Relaxed structures: amorphous Si78B22 oxynitride with 11% N

A learned potential made each cell by melting and quenching, and DFT then relaxed it at 0 K.

A cell of the glass, with its volume free (B7N7O56Si28), relaxed in r2SCAN+rVV10:
98
Lattice="11.2031 0 0 0 11.2031 0 0 0 11.2031" pbc="T T T"
Si 0.167 6.273 0.137
O 8.027 7.629 0.123
O 2.407 1.265 0.209
Si 9.277 4.009 0.192
Si 7.206 6.251 0.297
O 8.056 4.938 0.698
Si 9.005 10.718 0.73
O 7.535 0.261 0.942
O 10.182 0.632 0.887
Si 5.992 10.946 1.039
O 4.806 0.846 1.275
O 5.985 6.304 1.402
O 9.561 3.087 1.488
Si 3.222 1.11 1.58
O 0.505 5.929 1.712
O 9.164 9.643 1.933
Si 10.345 1.796 2.018
O 0.658 2.266 2.333
O 5.85 9.985 2.322
O 2.429 11.132 2.341
O 3.015 2.481 2.422
B 5.142 6.301 2.493
B 1.755 3.007 2.702
O 4.566 5.148 3.046
O 7.627 8.211 3.08
B 8.589 9.212 3.067
Si 0.937 5.822 3.222
N 4.855 7.587 3.17
Si 6.106 8.707 3.261
O 9.718 1.177 3.396
N 1.752 4.244 3.418
N 2.4 6.596 3.662
Si 1.771 10.653 3.73
Si 3.183 5.081 3.945
O 0.178 10.414 3.897
O 2.638 9.324 3.982
Si 3.377 7.885 4.066
O 8.858 9.878 4.233
O 10.987 6.301 4.299
Si 9.952 11.089 4.357
O 1.95 0.675 4.802
O 6.021 9.327 4.814
O 4.033 2.328 5.148
B 6.145 10.543 5.204
N 6.188 0.562 5.594
O 3.307 4.848 5.585
O 3.727 7.802 5.658
Si 2.62 1.739 5.753
O 9.656 0.372 5.865
Si 0.006 6.623 5.897
Si 5.065 1.577 6.174
O 1.058 7.837 6.154
O 0.798 5.328 6.454
N 1.7 2.832 6.627
Si 2.157 4.506 6.698
O 9.846 6.957 6.679
O 3.578 0.779 6.825
Si 2.548 8.05 6.757
B 9.819 1.081 7.007
O 2.524 9.641 7.07
O 7.703 7.769 7.271
O 5.51 2.482 7.403
O 11.093 1.1 7.543
O 8.821 1.832 7.609
B 9.017 7.515 7.639
O 5.568 5.513 7.765
Si 0.572 2.521 7.926
Si 3.242 10.742 7.927
O 10.592 3.625 8.052
O 8.001 4.374 8.064
N 3.048 7.137 8.076
B 6.862 8.481 8.073
O 2.5 4.636 8.285
O 5.619 8.033 8.436
Si 9.071 3.215 8.484
Si 4.706 6.721 8.48
O 7.169 9.743 8.534
O 4.695 10.44 8.454
Si 6.634 4.856 8.813
O 9.373 7.782 8.912
Si 5.466 2.249 9.019
O 2.273 0.092 9.061
Si 2.606 5.946 9.282
Si 6.038 10.582 9.342
O 6.377 0.965 9.392
O 1.289 2.446 9.369
O 3.94 2.054 9.467
O 6.063 3.581 9.643
Si 2.48 1.494 9.856
O 4.139 6.037 9.886
O 6.808 5.993 9.936
O 8.944 3.046 10.098
O 1.535 6.006 10.429
Si 9.389 8.22 10.518
O 9.107 9.872 10.573
O 10.491 4.936 10.916
O 5.714 10.121 10.861
N 10.791 7.769 11.187

A cell of the glass, with its volume free (B9N7O59Si28), relaxed in r2SCAN+rVV10:
103
Lattice="11.4708 0 0 0 11.4708 0 0 0 11.4708" pbc="T T T"
Si 2.411 4 0.24
O 9.168 4.955 0.231
O 2.266 10.406 0.435
O 10.667 10.92 0.627
N 4.809 9.286 0.705
Si 4.723 2.197 0.761
O 3.666 3.395 1.06
O 1.135 4.404 1.111
O 4.068 0.762 1.151
Si 2.664 0.057 1.527
O 6.1 2.402 1.542
O 1.568 1.222 1.674
Si 8.995 4.75 1.815
B 10.227 11.068 1.914
B 5.372 9.449 2.011
O 6.513 10.202 2.044
O 8.494 3.242 2.216
O 5.669 6.515 2.178
O 9.02 10.551 2.235
O 7.915 5.797 2.353
Si 0.369 4.34 2.541
O 10.431 5.112 2.486
O 3.235 6.732 2.596
B 6.95 6.673 2.678
Si 7.172 2.46 2.753
B 4.516 6.164 2.795
O 10.969 0.225 2.9
O 11.427 2.828 2.915
O 2.705 10.708 2.923
Si 0.625 1.379 2.993
Si 7.649 10.798 3.048
O 4.712 9.023 3.135
O 7.493 0.941 3.253
O 7.232 7.776 3.413
O 1.419 4.926 3.6
N 4.332 5.174 3.827
O 6.503 3.372 3.925
Si 2.713 5.836 3.919
Si 3.814 10.104 3.92
O 3.985 2.571 3.956
O 4.884 11.297 4.219
O 1.558 1.354 4.336
O 7.687 9.877 4.396
Si 5.017 3.767 4.463
B 7.604 8.497 4.513
Si 2.858 2.029 5.009
O 3.135 9.518 5.246
O 2.418 6.612 5.266
B 4.928 0.465 5.419
O 7.869 7.891 5.691
O 3.754 0.996 5.925
O 2.51 3.319 5.924
O 6.096 0.381 6.129
N 5.124 3.889 6.187
B 6.431 4.393 6.689
O 6.79 5.721 6.728
Si 3.462 9.273 6.817
Si 2.187 6.485 6.909
Si 7.985 6.844 6.926
Si 3.605 3.911 7.011
O 9.443 6.172 7.027
O 5.08 9.546 7.012
O 7.314 3.421 7.075
O 3.318 5.412 7.45
N 0.719 6.032 7.392
O 2.902 7.906 7.375
Si 6.002 10.852 7.4
O 2.797 10.451 7.734
O 9.563 2.347 8.01
Si 10.77 6.509 7.985
O 7.416 10.36 7.981
O 10.72 8.138 8.239
O 3.377 2.93 8.3
O 7.79 7.741 8.272
O 0.739 2.15 8.444
Si 8.11 2.969 8.382
N 5.129 0.3 8.578
Si 3.581 11.173 8.918
Si 7.869 9.168 9.024
Si 10.732 2.13 9.123
O 7.283 1.827 9.197
Si 2.187 2.267 9.164
B 10.613 9.043 9.201
O 8.282 4.248 9.359
O 10.353 5.9 9.486
O 2.642 0.772 9.626
Si 5.965 1.162 9.798
N 9.35 9.596 9.751
O 0.167 9.781 9.816
O 10.456 0.739 9.885
O 6.669 9.013 10.139
O 4.073 10.007 10.064
O 10.586 3.337 10.199
Si 9.627 4.66 10.188
Si 10.468 10.728 10.503
O 5.05 2.214 10.63
O 1.959 3.025 10.551
N 2.521 7.867 10.938
Si 5.666 9.985 10.888
O 6.308 11.465 10.917
O 2.986 5.35 10.972
B 2.757 6.613 10.963
Si 3.25 9.232 11.407

A cell of the glass, with its volume free (B7N7O56Si28), relaxed in r2SCAN+rVV10:
98
Lattice="11.42 0 0 0 11.42 0 0 0 11.42" pbc="T T T"
O 9.167 0.968 0.053
O 0.885 1.465 0.116
Si 4.45 3.72 0.185
O 1.064 6.41 0.185
O 5.657 7.271 0.176
O 6.023 3.34 0.256
O 8.594 3.977 0.374
O 0.172 10.353 0.448
Si 10.929 6.58 0.579
Si 10.286 9.396 0.666
Si 0.644 0.308 1.184
O 10.751 8.006 1.323
O 7.884 6.44 1.4
O 10.348 5.447 1.546
Si 9.321 0.408 1.56
Si 8.765 5.079 1.556
O 9.246 10.21 1.587
O 3.938 3.753 1.732
Si 6.366 7.113 1.654
O 1.958 0.085 2.062
O 10.806 0.82 2.079
O 5.607 5.771 2.261
N 6.24 8.522 2.49
O 8.212 0.926 2.593
O 3.822 10.138 2.563
O 8.464 4.241 2.884
Si 4.828 4.514 2.874
B 2.879 11.029 2.922
Si 4.861 8.993 3.203
O 5.939 3.462 3.419
O 3.916 7.716 3.622
Si 7.436 3.722 3.988
O 3.941 5.086 4.119
O 2.85 0.181 4.247
Si 8.203 0.83 4.208
O 0.529 0.811 4.708
O 7.911 2.329 4.681
Si 4.185 6.577 4.729
O 5.064 9.844 4.715
O 7.09 11.198 4.698
O 9.637 0.427 4.849
B 1.763 0.473 5.104
O 2.503 9.384 5.122
B 5.835 10.962 5.124
N 7.533 4.733 5.308
O 5.694 6.778 5.297
B 10.748 1.017 5.373
Si 3.633 10.497 5.849
N 4.982 0.257 6.014
Si 7.027 6.209 5.987
O 3.167 6.854 5.971
O 8.056 7.48 6.215
Si 2.641 8.329 6.358
N 2.183 0.178 6.469
O 10.745 1.713 6.546
Si 7.382 3.905 6.831
O 6.265 2.712 6.881
O 1.21 8.118 7.088
O 3.693 9.36 7.134
Si 5.589 1.274 7.253
O 8.829 3.375 7.366
O 7.861 9.813 7.438
B 1.397 11.112 7.429
N 6.858 5.394 7.489
Si 8.465 8.304 7.556
Si 10.276 2.76 7.709
O 0.016 3.896 7.846
O 6.743 0.418 7.965
N 10.09 8.311 8.189
Si 0.289 8.736 8.244
O 0.607 10.419 8.156
B 7.741 10.959 8.184
O 4.384 1.535 8.296
O 2.699 3.614 8.326
Si 1.266 4.221 8.844
Si 6.799 6.179 8.958
N 7.921 7.47 8.991
O 10.171 1.95 9.124
Si 3.264 2.3 9.119
O 1.463 5.799 9.091
O 5.286 6.738 9.122
O 8.636 11.303 9.159
O 1.917 1.387 9.392
Si 9.417 7.776 9.743
O 0.85 8.276 9.69
Si 8.901 1.295 9.923
O 7.7 2.395 9.882
O 7.1 5.036 10.045
O 0.939 3.416 10.237
Si 1.675 6.962 10.209
B 1.19 2.07 10.392
O 3.179 7.463 10.445
O 3.756 2.63 10.636
O 10.087 6.551 10.571
Si 4.586 6.68 10.574
O 9.513 9.069 10.709
Si 7.354 3.668 10.831
O 4.171 5.152 10.934

A cell of the glass, with its volume free (B9N7O57Si27), relaxed in r2SCAN+rVV10:
100
Lattice="11.2828 0 0 0 11.2828 0 0 0 11.2828" pbc="T T T"
Si 5.374 10.091 0.169
O 9.527 10.591 0.158
O 0.353 8.936 0.283
O 6.965 9.87 0.379
Si 4.436 1.58 0.469
O 5.729 2.507 0.497
N 7.274 4.516 0.543
N 4.607 5.501 0.591
N 8.87 2.875 0.706
O 4.611 8.772 0.68
O 0.636 0.01 1.021
O 4.821 0.09 1.016
Si 3.067 5.668 0.957
Si 0.723 7.554 1.017
B 8.551 4.286 1.054
Si 6.027 5.346 1.331
N 2.427 7.308 1.279
O 3.272 2.189 1.464
B 9.632 2.296 1.65
O 9.387 5.052 1.827
Si 3.522 8.529 1.841
O 6.516 6.862 1.882
O 2.639 9.856 2.063
Si 1.337 10.742 2.376
O 2.673 5.019 2.46
O 11.246 7.469 2.472
N 10.346 1.957 2.682
Si 2.628 2.075 2.916
O 5.893 4.626 2.892
B 9.622 5.269 3.135
O 1.81 0.749 3.2
Si 6.11 7.651 3.183
O 1.422 3.255 3.305
N 4.576 8.467 3.338
O 0.472 9.862 3.414
B 2.006 4.602 3.501
O 7.425 8.441 3.717
Si 11.01 2.95 3.787
O 10.526 4.508 3.849
O 8.931 6.224 3.81
Si 0.07 8.365 3.832
O 3.684 2.293 4.114
B 5.8 5.015 4.143
O 6.002 6.438 4.505
Si 8.628 7.635 4.497
O 9.931 8.537 4.564
O 1.906 5.114 4.739
O 1.041 7.589 4.88
Si 4.576 9.341 4.87
O 5.623 10.648 5.039
O 5.499 4.263 5.197
O 11.067 2.397 5.292
B 3.421 2.039 5.449
O 3.188 9.753 5.611
Si 1.457 6.302 5.763
O 2.186 1.661 5.876
O 8.041 7.305 5.977
N 5.655 8.59 6.019
B 6.35 9.907 5.98
Si 6.447 7.122 6.096
O 4.415 2.198 6.338
Si 0.809 2.193 6.53
Si 5.424 3.425 6.558
O 2.73 6.64 6.707
O 7.429 10.277 6.685
O 0.31 5.789 6.8
O 6.894 2.96 6.976
Si 2.825 9.995 7.207
O 1.056 3.599 7.265
O 6.15 6.084 7.251
O 1.221 10.081 7.284
O 9.935 10.339 7.52
O 0.231 1.173 7.617
B 0.503 4.758 7.711
O 4.729 4.299 7.754
Si 8.419 10.789 7.862
O 3.534 11.276 7.9
O 8.403 1.124 7.979
B 5.073 5.591 7.967
O 3.294 8.746 8.105
Si 0.067 10.911 8.051
Si 3.018 7.18 8.239
Si 7.141 2.078 8.326
O 5.826 1.131 8.468
O 4.341 6.419 8.741
Si 4.54 0.413 9.107
O 0.249 4.896 9.052
O 1.812 6.912 9.264
O 8.022 10.198 9.308
O 7.314 3.092 9.555
O 0.203 10.791 9.667
O 5.025 10.354 9.886
O 3.85 1.384 10.23
Si 1.055 5.764 10.153
Si 8.029 10.791 10.835
O 7.518 1.014 10.896
O 2.102 4.965 11.09
Si 7.266 2.736 11.177
Si 11.109 10.411 11.196
O 0.102 6.457 11.271

A cell of the glass, with its volume free (B7N7O56Si28), relaxed in r2SCAN+rVV10:
98
Lattice="11.1521 0 0 0 11.1521 0 0 0 11.1521" pbc="T T T"
O 2.5 6.203 0.172
Si 6.142 10.788 0.151
O 7.724 10.639 0.276
Si 3.704 9.112 0.428
O 5.304 9.416 0.376
O 6.258 3.171 0.501
O 3.024 10.643 0.511
O 10.157 6.512 0.648
Si 2.934 3.903 0.746
O 8.569 4.388 0.82
O 3.259 2.293 0.96
Si 8.848 9.781 1.005
O 5.613 0.741 1.227
O 1.389 4.035 1.323
B 3.335 6.38 1.259
Si 9.424 5.463 1.643
N 3.502 7.811 1.653
Si 6.15 2.181 1.756
N 3.777 5.061 1.804
O 9.894 10.728 1.772
O 8.046 8.786 1.997
B 0.76 4.555 2.433
O 10.556 4.656 2.439
O 7.596 1.945 2.462
O 8.504 6.288 2.691
O 5.182 2.901 2.826
B 10.084 10.858 3.105
Si 4.582 4.355 3.2
Si 8.072 7.747 3.22
Si 3.189 8.021 3.317
O 1.413 4.986 3.58
O 5.853 5.263 3.644
O 3.431 9.561 3.642
O 0.087 10.384 3.653
O 1.722 7.553 3.833
O 9.13 0.27 3.896
Si 8.036 1.446 3.93
O 3.997 0.883 4.048
O 6.667 7.692 4.011
O 4.132 7.104 4.228
O 9.089 8.362 4.305
Si 5.618 6.598 4.521
O 3.721 4.129 4.585
Si 1.195 6.22 4.62
O 6.74 0.841 4.676
O 8.658 2.666 4.775
Si 3.459 10.663 4.797
O 10.79 6.516 4.886
Si 5.229 0.978 5.15
Si 0.37 10.393 5.25
Si 9.985 7.78 5.501
N 2.014 10.747 5.632
O 11.068 0.686 5.924
O 10.914 9.055 5.932
O 4.737 10.718 5.868
O 4.993 2.338 5.986
O 2.3 2.381 6.028
B 9.099 2.77 6.046
Si 3.657 3.29 5.982
O 1.908 6.031 6.11
O 5.605 6.294 6.101
Si 1.462 1.042 6.424
O 10.384 3.229 6.385
O 9.075 7.149 6.711
N 8.392 2.581 7.317
Si 5.263 5.349 7.345
N 3.866 4.334 7.371
B 1.493 6.337 7.402
O 6.559 4.446 7.582
O 0.249 6.856 7.571
O 1.424 0.927 8.029
Si 9.831 3.311 7.956
Si 9.874 6.47 7.961
Si 7.061 3.052 8.241
O 9.774 4.895 8.277
O 5.752 2.148 8.549
O 1.627 3.44 8.627
N 2.268 6.119 8.646
O 5.174 6.371 8.668
Si 2.849 4.482 8.785
Si 0.987 2.027 9.126
O 10.56 2.399 9.075
O 9.414 7.184 9.319
B 5.204 1.21 9.372
O 7.784 3.448 9.65
B 5.89 6.088 9.724
O 5.971 0.17 9.789
O 3.899 1.285 9.782
Si 2.146 7.145 10.034
O 0.675 7.759 10.214
O 3.196 8.395 10.193
O 3.375 4.135 10.303
O 1.44 1.41 10.545
Si 10.276 7.593 10.617
N 6.582 5.72 10.733
Si 7.299 4.232 10.997
Si 2.943 1.044 11.091
O 9.717 9.011 11.067

A cell of the glass, with its volume free (B7N7O56Si28), relaxed in r2SCAN+rVV10:
98
Lattice="11.0905 0 0 0 11.0905 0 0 0 11.0905" pbc="T T T"
O 2.392 2.32 0.006
O 4.905 1.376 0.059
Si 2.331 9.683 0.109
B 10.779 3.421 0.485
O 10.828 4.779 0.643
O 9.15 9.13 0.643
Si 6.297 1.986 0.658
O 4.589 7.415 0.753
N 0.829 10.03 0.937
Si 9.623 5.784 0.98
B 1.642 2.049 1.118
Si 6.728 4.89 1.102
O 0.467 2.668 1.316
O 5.998 3.469 1.269
O 8.324 4.852 1.295
O 3.176 9.81 1.528
Si 10.281 9.944 1.479
O 9.637 0.327 1.746
O 7 1.079 1.79
O 2.102 1.126 2.003
O 6.088 5.909 2.182
Si 5.326 7.338 2.201
Si 1.916 10.635 2.217
O 9.949 6.657 2.281
O 6.354 8.564 2.355
Si 8.327 0.69 2.655
O 10.389 9.149 2.894
O 4.252 7.384 3.398
O 7.908 10.451 3.437
Si 9.855 7.743 3.485
O 8.707 1.86 3.683
Si 7.192 9.057 3.673
O 1.676 10.396 3.765
O 8.309 7.926 3.972
O 4.257 3.816 4.238
O 2.778 1.614 4.528
O 10.759 7.272 4.707
B 5.409 4.389 4.767
B 9.312 1.928 4.932
Si 4.177 6.805 4.912
O 6.184 9.274 4.898
Si 2.367 0.118 5.012
N 6.504 3.481 5.099
O 5.386 5.718 5.085
O 2.728 6.142 5.092
O 3.75 10.39 5.226
O 10.256 1.034 5.32
Si 3.421 2.871 5.273
B 7.822 3.932 5.532
B 6.011 2.283 5.756
N 8.929 3.043 5.774
Si 4.896 9.466 5.847
O 7.941 5.252 5.916
O 6.74 1.147 6.005
O 2.262 3.718 6.018
O 4.356 7.949 6.049
N 1.337 0.21 6.327
Si 2.109 5.293 6.314
Si 11.022 7.206 6.32
N 4.648 2.394 6.378
B 11.012 0.981 6.58
O 0.601 5.716 6.559
N 0.929 8.382 6.903
O 9.528 7.105 7.005
Si 0.609 9.942 6.981
O 11.057 2.272 7.248
O 5.377 10.202 7.208
Si 9.666 3.09 7.324
Si 8.635 5.804 7.269
Si 6.486 0.291 7.397
N 10.441 10.871 7.535
O 3.05 5.62 7.621
O 9.566 4.623 7.886
O 7.773 10.627 7.935
Si 4.727 2.437 8.065
O 7.386 6.178 8.276
O 5.964 1.446 8.429
O 8.694 2.311 8.384
Si 9.236 10.504 8.618
O 4.888 4.004 8.665
O 3.468 1.869 8.873
Si 3.972 5.301 8.853
O 4.922 6.799 9.224
O 9.406 8.968 9.166
Si 6.62 6.612 9.596
Si 8.844 1.935 9.943
O 9.235 0.358 9.96
O 7.183 7.987 10.224
O 3.177 5.612 10.262
O 2.869 10.887 10.258
Si 3.453 1.315 10.394
O 2.636 8.28 10.394
Si 8.807 8.229 10.458
O 7.409 2.212 10.611
Si 3.73 7.117 10.563
O 9.957 2.846 10.662
O 6.47 5.44 10.678
O 9.377 6.734 10.758
